Relaxed surfaces of Nb5Ge4 (Pnma)

Miller indices refer to the conventional cell with roughly a = 6.7 Å, b = 13.1 Å, c = 6.8 Å. A slab's termination, or an adsorbate's site, needn't be the most stable one. Unless it was free, the lattice is the bulk crystal's, which may come from another functional.

A (101) slab (48 Ge and 60 Nb atoms), relaxed in PBEsol:
108
Lattice="9.5131 0 0 0 13.0562 0 0 0 28.493" pbc="T T F"
Ge 7.874 9.792 7.343
Ge 2.642 3.264 7.613
Ge 0.004 3.264 7.739
Ge 0.499 7.153 8.131
Ge 0.499 12.432 8.131
Nb 4.548 1.601 8.169
Nb 4.548 4.927 8.169
Ge 5.832 7.158 8.302
Ge 5.832 12.426 8.302
Nb 7.862 1.205 8.406
Nb 7.862 5.323 8.406
Nb 3.088 7.447 8.441
Nb 3.088 12.137 8.441
Nb 0.638 9.792 8.559
Nb 5.57 9.792 8.704
Ge 6.347 3.264 8.996
Nb 1.49 1.569 9.352
Nb 1.49 4.959 9.352
Nb 7.922 8.136 9.523
Ge 3.062 9.792 9.508
Nb 7.922 11.449 9.523
Nb 3.891 3.264 10.231
Nb 8.71 3.264 10.323
Ge 3.706 0.62 10.41
Ge 3.706 5.908 10.41
Ge 8.894 0.483 10.623
Ge 8.894 6.045 10.623
Nb 1.661 7.66 10.903
Nb 4.855 8.15 10.925
Nb 4.855 11.434 10.925
Nb 1.661 11.924 10.903
Nb 6.3 1.199 11.09
Nb 6.3 5.33 11.09
Ge 9.453 9.792 11.067
Ge 6.874 9.792 11.205
Ge 1.641 3.264 11.49
Ge 3.148 9.792 12.096
Ge 4.935 3.264 12.604
Ge 7.436 3.264 12.566
Nb 8.07 7.66 12.655
Nb 8.07 11.925 12.655
Nb 9.487 1.647 12.779
Nb 9.487 4.881 12.779
Nb 3.142 1.206 12.886
Nb 3.142 5.322 12.886
Ge 5.512 7.035 13.139
Ge 5.512 12.55 13.139
Nb 0.903 9.792 13.447
Nb 5.569 9.792 13.399
Ge 1.11 7.051 13.493
Ge 1.11 12.533 13.493
Ge 1.672 3.264 14.121
Nb 3.286 8.154 14.169
Nb 3.286 11.431 14.169
Nb 6.33 1.625 14.324
Nb 6.33 4.903 14.324
Ge 7.943 9.792 14.372
Ge 8.506 0.523 15
Nb 8.713 3.264 15.046
Ge 8.506 6.005 15
Nb 4.047 3.264 15.094
Ge 4.104 0.506 15.354
Ge 4.104 6.022 15.354
Nb 6.473 7.734 15.607
Nb 6.473 11.85 15.607
Nb 0.129 8.175 15.714
Nb 0.129 11.41 15.714
Nb 1.546 1.132 15.838
Nb 1.546 5.397 15.838
Ge 2.18 9.792 15.927
Ge 4.68 9.792 15.889
Ge 6.468 3.264 16.397
Ge 7.975 9.792 17.003
Ge 2.741 3.264 17.288
Ge 0.163 3.264 17.426
Nb 3.316 7.727 17.403
Nb 3.316 11.858 17.403
Nb 7.955 1.132 17.59
Nb 4.761 1.622 17.568
Nb 4.761 4.906 17.568
Nb 7.955 5.396 17.59
Ge 0.721 7.012 17.87
Ge 0.721 12.573 17.87
Ge 5.91 7.148 18.083
Ge 5.91 12.436 18.083
Nb 0.905 9.792 18.17
Nb 5.725 9.792 18.262
Nb 1.694 1.608 18.97
Ge 6.554 3.264 18.985
Nb 1.694 4.921 18.97
Nb 8.125 8.097 19.141
Nb 8.125 11.488 19.141
Ge 3.268 9.792 19.497
Nb 4.046 3.264 19.788
Nb 8.977 3.264 19.934
Nb 6.528 0.919 20.052
Nb 6.528 5.609 20.052
Nb 1.753 7.733 20.087
Nb 1.753 11.851 20.087
Ge 3.784 0.63 20.191
Ge 3.784 5.898 20.191
Nb 5.068 8.129 20.324
Nb 5.068 11.455 20.324
Ge 9.116 0.625 20.362
Ge 9.116 5.904 20.362
Ge 0.099 9.792 20.753
Ge 6.974 9.792 20.88
Ge 1.741 3.264 21.15

A (101) slab (48 Ge and 60 Nb atoms), relaxed in PBEsol:
108
Lattice="9.5131 0 0 0 13.0562 0 0 0 29.6045" pbc="T T F"
Ge 1.661 3.264 7.439
Ge 7.336 3.264 8.246
Ge 4.718 3.264 8.286
Nb 9.372 1.686 8.645
Nb 9.372 4.843 8.645
Ge 5.126 7.204 8.667
Ge 5.126 12.381 8.667
Nb 2.999 1.252 8.908
Nb 2.999 5.276 8.908
Ge 0.976 7.157 8.883
Ge 0.976 12.427 8.883
Nb 7.706 7.436 8.993
Nb 7.706 12.149 8.993
Nb 5.351 9.792 9.222
Nb 0.831 9.792 9.333
Nb 6.16 1.536 9.876
Nb 6.16 4.992 9.876
Ge 1.542 3.264 9.969
Ge 7.806 9.792 10.021
Nb 3.057 8.166 10.074
Nb 3.057 11.418 10.074
Nb 8.575 3.264 10.804
Ge 8.416 0.639 10.904
Nb 3.961 3.264 10.893
Ge 8.416 5.889 10.904
Ge 4.06 0.464 11.15
Ge 4.06 6.064 11.15
Nb 6.361 7.681 11.409
Nb 6.361 11.903 11.409
Nb 0.01 8.148 11.495
Nb 0.01 11.437 11.495
Nb 1.487 1.111 11.65
Nb 1.487 5.417 11.65
Ge 4.605 9.792 11.662
Ge 2.045 9.792 11.809
Ge 6.363 3.264 12.043
Ge 7.822 9.792 12.67
Ge 0.115 3.264 13.149
Ge 2.635 3.264 13.098
Nb 3.256 7.652 13.22
Nb 3.256 11.932 13.22
Nb 4.687 1.637 13.306
Nb 4.687 4.891 13.306
Nb 7.859 1.162 13.416
Nb 7.859 5.366 13.416
Ge 0.689 7.058 13.717
Ge 0.689 12.526 13.717
Ge 5.805 7.066 14.039
Nb 0.736 9.792 13.979
Nb 5.584 9.792 14.031
Ge 5.805 12.519 14.039
Ge 6.402 3.264 14.649
Nb 1.539 1.623 14.843
Nb 1.539 4.905 14.843
Nb 7.974 8.151 14.761
Nb 7.974 11.433 14.761
Ge 3.111 9.792 14.955
Ge 3.708 0.538 15.565
Nb 3.929 3.264 15.573
Nb 8.777 3.264 15.625
Ge 3.708 5.991 15.565
Ge 8.824 0.53 15.888
Ge 8.824 5.998 15.888
Nb 1.654 7.691 16.188
Nb 1.654 11.894 16.188
Nb 4.826 8.166 16.299
Nb 4.826 11.419 16.299
Nb 6.257 1.124 16.384
Nb 6.257 5.404 16.384
Ge 6.878 9.792 16.507
Ge 9.398 9.792 16.455
Ge 1.691 3.264 16.935
Ge 3.15 9.792 17.562
Ge 7.468 3.264 17.796
Ge 4.908 3.264 17.943
Nb 8.026 7.639 17.955
Nb 8.026 11.945 17.955
Nb 9.503 1.619 18.11
Nb 9.503 4.909 18.11
Nb 3.152 1.153 18.195
Nb 3.152 5.375 18.195
Ge 5.453 6.992 18.455
Ge 5.453 12.593 18.455
Ge 1.097 7.167 18.701
Nb 5.552 9.792 18.711
Ge 1.097 12.417 18.701
Nb 0.938 9.792 18.801
Nb 6.456 1.638 19.53
Nb 6.456 4.89 19.53
Ge 1.707 3.264 19.583
Ge 7.971 9.792 19.636
Nb 3.353 8.065 19.728
Nb 3.353 11.52 19.728
Nb 8.682 3.264 20.272
Nb 4.162 3.264 20.383
Nb 1.807 0.908 20.612
Nb 1.807 5.621 20.612
Ge 8.538 0.629 20.722
Ge 8.538 5.899 20.722
Nb 6.514 7.78 20.696
Nb 6.514 11.804 20.696
Ge 4.387 0.676 20.938
Ge 4.387 5.852 20.938
Nb 0.142 8.214 20.96
Nb 0.142 11.371 20.96
Ge 4.795 9.792 21.319
Ge 2.177 9.792 21.359
Ge 7.852 9.792 22.165

A (010) slab (16 Ge and 20 Nb atoms), relaxed in PBEsol:
36
Lattice="6.6904 0 0 0 6.7629 0 0 0 26.7685" pbc="T T F"
Ge 1.251 0.031 7.398
Ge 4.596 3.35 7.398
Nb 5.698 1.077 8.382
Nb 2.353 2.304 8.382
Nb 0.049 4.608 8.386
Nb 3.394 5.536 8.386
Ge 3.655 0.82 10.03
Ge 0.31 2.561 10.03
Nb 1.167 0.028 10.159
Nb 4.512 3.353 10.159
Ge 2.061 4.345 10.2
Ge 5.406 5.799 10.2
Nb 5.649 1.173 11.768
Nb 2.304 2.208 11.768
Nb 0.141 4.516 12.2
Nb 3.486 5.628 12.2
Ge 1.239 0.209 12.88
Ge 4.584 3.173 12.88
Ge 2.106 3.59 13.888
Ge 5.451 6.554 13.888
Nb 3.204 1.135 14.568
Nb 6.549 2.247 14.568
Nb 4.386 4.555 15.001
Nb 1.041 5.59 15.001
Ge 1.284 0.964 16.568
Ge 4.63 2.418 16.568
Nb 2.178 3.41 16.609
Nb 5.523 6.735 16.609
Ge 6.381 4.202 16.738
Ge 3.035 5.942 16.738
Nb 3.296 1.227 18.382
Nb 6.641 2.154 18.382
Nb 4.337 4.458 18.386
Nb 0.992 5.686 18.386
Ge 2.095 3.413 19.37
Ge 5.44 6.732 19.37

A (100) slab (32 Ge and 40 Nb atoms), relaxed in PBEsol:
72
Lattice="6.7629 0 0 0 13.0562 0 0 0 27.9214" pbc="T T F"
Ge 2.742 3.264 7.459
Nb 4.678 1.368 7.861
Nb 4.678 5.16 7.861
Ge 0.32 0.567 8.351
Nb 0.127 3.264 8.424
Ge 0.32 5.962 8.351
Ge 1.108 9.792 8.401
Nb 5.722 8.096 8.569
Nb 5.722 11.488 8.569
Ge 3.418 7.151 8.988
Ge 3.418 12.433 8.988
Nb 3.551 9.792 9.408
Ge 4.456 3.264 9.545
Nb 2.282 1.644 9.638
Nb 2.282 4.884 9.638
Ge 6.225 9.792 10.36
Nb 1.182 7.601 10.482
Nb 1.182 11.984 10.482
Nb 5.567 1.093 10.653
Nb 5.567 5.435 10.653
Ge 0.668 3.264 10.923
Nb 4.523 8.159 11.532
Nb 4.523 11.426 11.532
Ge 2.307 9.792 11.737
Ge 3.171 0.504 11.846
Nb 3.286 3.264 11.847
Ge 3.171 6.024 11.846
Ge 5.684 3.264 12.723
Ge 6.511 7.042 12.686
Ge 6.511 12.543 12.686
Nb 6.723 9.792 12.84
Nb 1.151 1.621 12.963
Nb 1.151 4.907 12.963
Ge 4.083 9.792 13.566
Nb 2.195 7.67 13.829
Nb 2.195 11.915 13.829
Nb 4.568 1.142 14.093
Nb 4.568 5.387 14.093
Ge 2.68 3.264 14.355
Nb 5.612 8.149 14.958
Nb 5.612 11.435 14.958
Nb 0.04 3.264 15.082
Ge 0.252 0.514 15.235
Ge 0.252 6.015 15.235
Ge 1.079 9.792 15.198
Ge 3.592 7.032 16.075
Nb 3.477 9.792 16.075
Ge 3.592 12.552 16.075
Ge 4.456 3.264 16.184
Nb 2.24 1.63 16.389
Nb 2.24 4.898 16.389
Ge 6.095 9.792 16.998
Nb 1.196 7.622 17.268
Nb 1.196 11.963 17.268
Nb 5.581 1.073 17.44
Nb 5.581 5.455 17.44
Ge 0.538 3.264 17.562
Nb 4.481 8.172 18.283
Nb 4.481 11.412 18.283
Ge 2.307 9.792 18.377
Nb 3.211 3.264 18.514
Ge 3.345 0.623 18.933
Ge 3.345 5.905 18.933
Nb 1.041 1.568 19.352
Nb 1.041 4.96 19.352
Ge 5.655 3.264 19.521
Nb 6.635 9.792 19.498
Ge 6.442 7.095 19.571
Ge 6.442 12.49 19.571
Nb 2.085 7.897 20.061
Nb 2.085 11.688 20.061
Ge 4.021 9.792 20.462

A (011) slab (32 Ge and 40 Nb atoms), relaxed in PBEsol:
72
Lattice="6.6904 0 0 0 14.7038 0 0 0 25.8781" pbc="T T F"
Ge 2.234 4.362 7.286
Ge 1.111 11.714 7.286
Ge 4.605 0.736 7.401
Ge 5.43 8.088 7.401
Nb 0.153 5.915 7.832
Nb 3.192 13.267 7.832
Nb 2.211 1.201 8.522
Nb 1.134 8.553 8.522
Nb 4.179 3.275 8.629
Nb 5.857 10.626 8.629
Nb 3.383 6.388 8.66
Nb 6.653 13.74 8.66
Ge 6.359 1.744 8.827
Ge 3.676 9.095 8.827
Nb 1.057 3.853 9.605
Nb 2.288 11.205 9.605
Ge 5.379 5.14 9.923
Ge 4.657 12.492 9.923
Nb 4.422 0.379 10.221
Ge 1.211 6.371 10.152
Nb 5.614 7.731 10.221
Ge 2.134 13.723 10.152
Ge 3.015 2.537 10.772
Ge 0.33 9.888 10.772
Nb 0.889 1.001 11.14
Nb 2.456 8.353 11.14
Nb 5.524 2.864 11.37
Nb 4.512 10.216 11.37
Nb 3.263 5.313 11.539
Nb 0.082 12.665 11.539
Ge 1.244 3.409 12.343
Ge 2.101 10.761 12.343
Nb 6.514 5.693 12.453
Nb 3.521 13.045 12.453
Ge 5.391 0.319 12.565
Ge 4.644 7.671 12.565
Ge 2.046 7.032 13.313
Ge 1.299 14.384 13.313
Nb 3.169 1.659 13.425
Nb 0.176 9.011 13.425
Ge 4.589 3.943 13.535
Ge 5.446 11.295 13.535
Nb 6.608 2.039 14.339
Nb 3.428 9.39 14.339
Nb 2.179 4.488 14.508
Nb 1.166 11.84 14.508
Nb 4.234 6.351 14.739
Nb 5.802 13.703 14.739
Ge 6.36 4.815 15.106
Ge 3.675 12.167 15.106
Ge 4.556 0.981 15.726
Nb 1.077 6.973 15.657
Ge 5.479 8.333 15.726
Nb 2.269 14.325 15.657
Ge 2.034 2.212 15.955
Ge 1.311 9.564 15.955
Nb 4.402 3.499 16.273
Nb 5.633 10.85 16.273
Ge 3.014 5.608 17.051
Ge 0.331 12.96 17.051
Nb 0.037 0.964 17.218
Nb 0.834 4.077 17.249
Nb 3.308 8.316 17.218
Nb 2.512 11.429 17.249
Nb 5.556 6.151 17.356
Nb 4.479 13.503 17.356
Nb 3.498 1.437 18.046
Nb 6.537 8.789 18.046
Ge 1.26 6.616 18.477
Ge 2.085 13.967 18.477
Ge 5.579 2.989 18.592
Ge 4.457 10.341 18.592

A (111) slab (48 Ge and 60 Nb atoms), relaxed in PBEsol:
108
Lattice="9.5131 0 0 4.7052 13.8956 0 0 0 29.0962" pbc="T T F"
Ge 2.562 6.78 7.35
Ge 9.531 6.811 7.417
Nb 4.486 8.197 8.256
Ge 3.697 3.56 8.518
Nb 10.844 4.692 8.626
Ge 6.253 6.34 8.6
Nb 7.771 8.493 8.573
Nb 4.644 1.255 8.886
Ge 8.691 3.135 8.917
Ge 9.919 10.374 8.996
Ge 7.695 13.248 8.979
Ge 5.685 10.345 9.114
Nb 1.73 1.764 9.261
Nb 12.483 10.619 9.438
Nb 10.934 7.953 9.501
Nb 3.831 5.986 9.674
Nb 8.601 5.97 9.78
Nb 6.136 3.931 9.972
Nb 10.121 12.752 10.245
Nb 5.489 12.794 10.383
Nb 7.788 10.934 10.515
Nb 8.051 1.205 10.679
Ge 3.68 8.457 10.7
Ge 11.092 5.661 10.943
Ge 8.744 8.556 10.944
Ge 5.486 1.54 11.156
Nb 3.027 3.199 11.211
Nb 6.211 7.644 11.207
Ge 12.532 12.524 11.206
Nb 9.381 3.673 11.449
Nb 3.245 0.085 11.591
Ge 1.02 1.369 11.666
Nb 11.101 9.946 11.75
Ge 4.809 5.237 11.95
Ge 7.363 5.267 11.947
Nb 4.761 10.436 11.941
Nb 9.384 6.74 12.594
Ge 9.352 11.889 12.599
Ge 6.779 11.903 12.705
Nb 3.049 7.076 12.842
Nb 6.222 3.148 13.014
Nb 4.729 13.456 13.222
Nb 6.373 0.046 13.251
Ge 8.424 1.904 13.274
Ge 11.077 4.717 13.318
Ge 3.962 1.744 13.438
Nb 7.977 9.419 13.412
Ge 12.535 11.514 13.599
Ge 5.428 8.631 13.659
Ge 10.518 8.508 14.008
Nb 6.216 6.231 14.095
Nb 8.63 4.444 14.232
Nb 1.445 2.175 14.322
Nb 3.927 4.418 14.293
Nb 5.483 11.105 14.804
Nb 7.966 13.349 14.774
Nb 10.294 11.08 14.864
Nb 3.194 9.293 15.002
Ge 8.405 7.015 15.088
Ge 3.982 6.892 15.437
Ge 6.389 4.01 15.497
Nb 10.946 6.105 15.684
Ge 5.448 13.78 15.658
Nb 7.845 1.582 15.845
Ge 7.846 10.807 15.778
Ge 10.5 13.62 15.822
Nb 4.681 2.068 15.874
Nb 12.702 12.376 16.082
Nb 6.362 8.447 16.254
Ge 2.632 3.62 16.392
Ge 9.571 3.635 16.497
Nb 9.539 8.784 16.502
Ge 4.602 10.286 17.146
Ge 11.561 10.257 17.15
Nb 4.65 5.087 17.155
Nb 7.823 5.578 17.346
Ge 3.685 0.259 17.43
Nb 1.46 1.543 17.505
Nb 9.543 11.851 17.647
Ge 8.732 0.088 17.941
Ge 6.391 2.999 17.89
Nb 3.2 7.88 17.889
Nb 6.383 12.325 17.885
Ge 10.18 6.968 18.153
Ge 7.831 9.862 18.153
Nb 6.168 0.423 18.418
Ge 5.731 7.066 18.396
Nb 1.622 4.59 18.581
Nb 3.922 2.73 18.713
Nb 8.802 2.772 18.852
Nb 12.788 11.593 19.124
Nb 10.322 9.553 19.317
Nb 5.579 9.537 19.422
Nb 7.99 7.57 19.595
Nb 6.441 4.905 19.658
Nb 7.68 13.76 19.835
Ge 3.725 5.179 19.982
Ge 1.715 2.276 20.117
Ge 9.004 5.15 20.101
Nb 9.574 0.373 20.21
Ge 10.233 12.388 20.179
Nb 11.152 7.031 20.524
Ge 3.157 9.183 20.496
Nb 8.08 10.832 20.47
Ge 5.714 11.963 20.578
Nb 4.924 7.327 20.84
Ge 6.849 8.743 21.746
Ge 9.392 8.712 21.679

A (121) slab (48 Ge and 60 Nb atoms), relaxed in PBEsol:
108
Lattice="9.5131 0 0 -0.1027 16.154 0 0 0 25.8633" pbc="T T F"
Ge 7.701 14.774 7.188
Nb 9.38 0.591 7.636
Ge 7.377 6.34 7.622
Ge 3.509 9.863 7.552
Ge 4.896 6.437 7.717
Ge 8.732 9.96 7.699
Ge 8.49 2.936 7.938
Nb 6.556 0.949 8.145
Nb 6.251 8.879 8.11
Ge 3.996 2.319 8.188
Nb 7.762 12.256 8.162
Nb 6.13 3.988 8.31
Nb 0.578 14.175 8.446
Nb 5.512 14.138 8.568
Nb 9.283 7.654 8.727
Ge 3.031 13.344 8.742
Ge 1.564 5.713 8.765
Nb 1.51 10.849 9.049
Nb 4.815 11.309 9.239
Nb 3.151 7.904 9.256
Nb 3.234 16.046 9.308
Nb 1.423 2.946 9.377
Nb 3.903 4.896 9.682
Nb 8.64 4.991 9.658
Ge 0.789 0.308 9.887
Nb 7.936 14.889 9.935
Nb 6.238 6.732 10.106
Ge 9.326 12.555 10.314
Nb 7.894 9.898 10.391
Ge 5.715 16.114 10.364
Nb 7.862 1.821 10.451
Ge 5.348 9.132 10.543
Ge 6.741 12.571 10.461
Ge 0.974 8.854 10.657
Nb 4.678 2.216 10.765
Ge 6.411 4.217 10.807
Ge 3.011 11.92 11.071
Ge 8.444 7.232 11.233
Nb 4.653 13.908 11.299
Nb 1.548 14.373 11.473
Ge 0.101 3.641 11.642
Ge 2.678 3.643 11.611
Nb 1.451 6.145 11.615
Ge 4.01 6.985 11.59
Nb 3.124 9.363 11.92
Ge 3.687 0.007 12.002
Nb 1.527 1.318 12.123
Nb 0.777 11.121 12.225
Nb 5.449 11.203 12.23
Ge 8.687 15.952 12.155
Nb 4.703 4.843 12.695
Ge 6.396 2.712 12.839
Nb 8.009 13.374 12.8
Nb 6.346 8.12 12.906
Nb 7.872 5.233 12.957
Ge 7.822 10.642 13.024
Nb 6.106 16.133 13.063
Nb 0.003 8.51 13.169
Nb 3.928 2.232 13.639
Nb 8.769 2.151 13.634
Nb 3.178 12.036 13.741
Ge 5.428 13.556 13.708
Nb 1.581 3.99 13.944
Ge 1.019 13.346 13.861
Nb 3.254 7.208 14.249
Ge 4.604 9.712 14.222
Ge 0.695 6.369 14.274
Ge 2.027 9.71 14.252
Nb 3.054 15.134 14.39
Ge 5.775 6.121 14.63
Nb -0.051 15.6 14.565
Ge 1.694 1.433 14.792
Ge 7.807 9.136 15.057
Nb 0.027 11.138 15.098
Ge 3.731 4.499 15.206
Ge 8.87 4.221 15.32
Ge 7.478 0.783 15.402
Nb 6.356 11.532 15.412
Ge 4.892 0.799 15.55
Nb 6.324 3.456 15.473
Ge 8.401 13.394 15.499
Nb 7.98 6.622 15.757
Nb 6.179 14.618 15.929
Ge 3.916 13.045 15.976
Nb 5.578 8.362 16.205
Nb 0.803 8.457 16.181
Nb 3.282 10.407 16.487
Nb 9.403 2.044 16.624
Nb 1.554 5.449 16.607
Nb 1.368 13.462 16.555
Nb 3.195 2.504 16.815
Ge 1.675 0.009 17.121
Nb 4.935 5.699 17.136
Ge 3.141 7.64 17.098
Nb 8.604 15.369 17.295
Nb 4.025 15.333 17.417
Nb 8.088 9.365 17.553
Nb 6.456 1.097 17.701
Ge 0.71 11.034 17.675
Nb 7.663 12.404 17.718
Nb 7.967 4.475 17.753
Ge 5.728 10.417 17.926
Ge 9.322 6.916 18.146
Ge 5.487 3.393 18.164
Ge 6.841 7.013 18.241
Nb 4.838 12.762 18.227
Ge 1.196 3.49 18.312
Ge 6.415 14.734 18.675
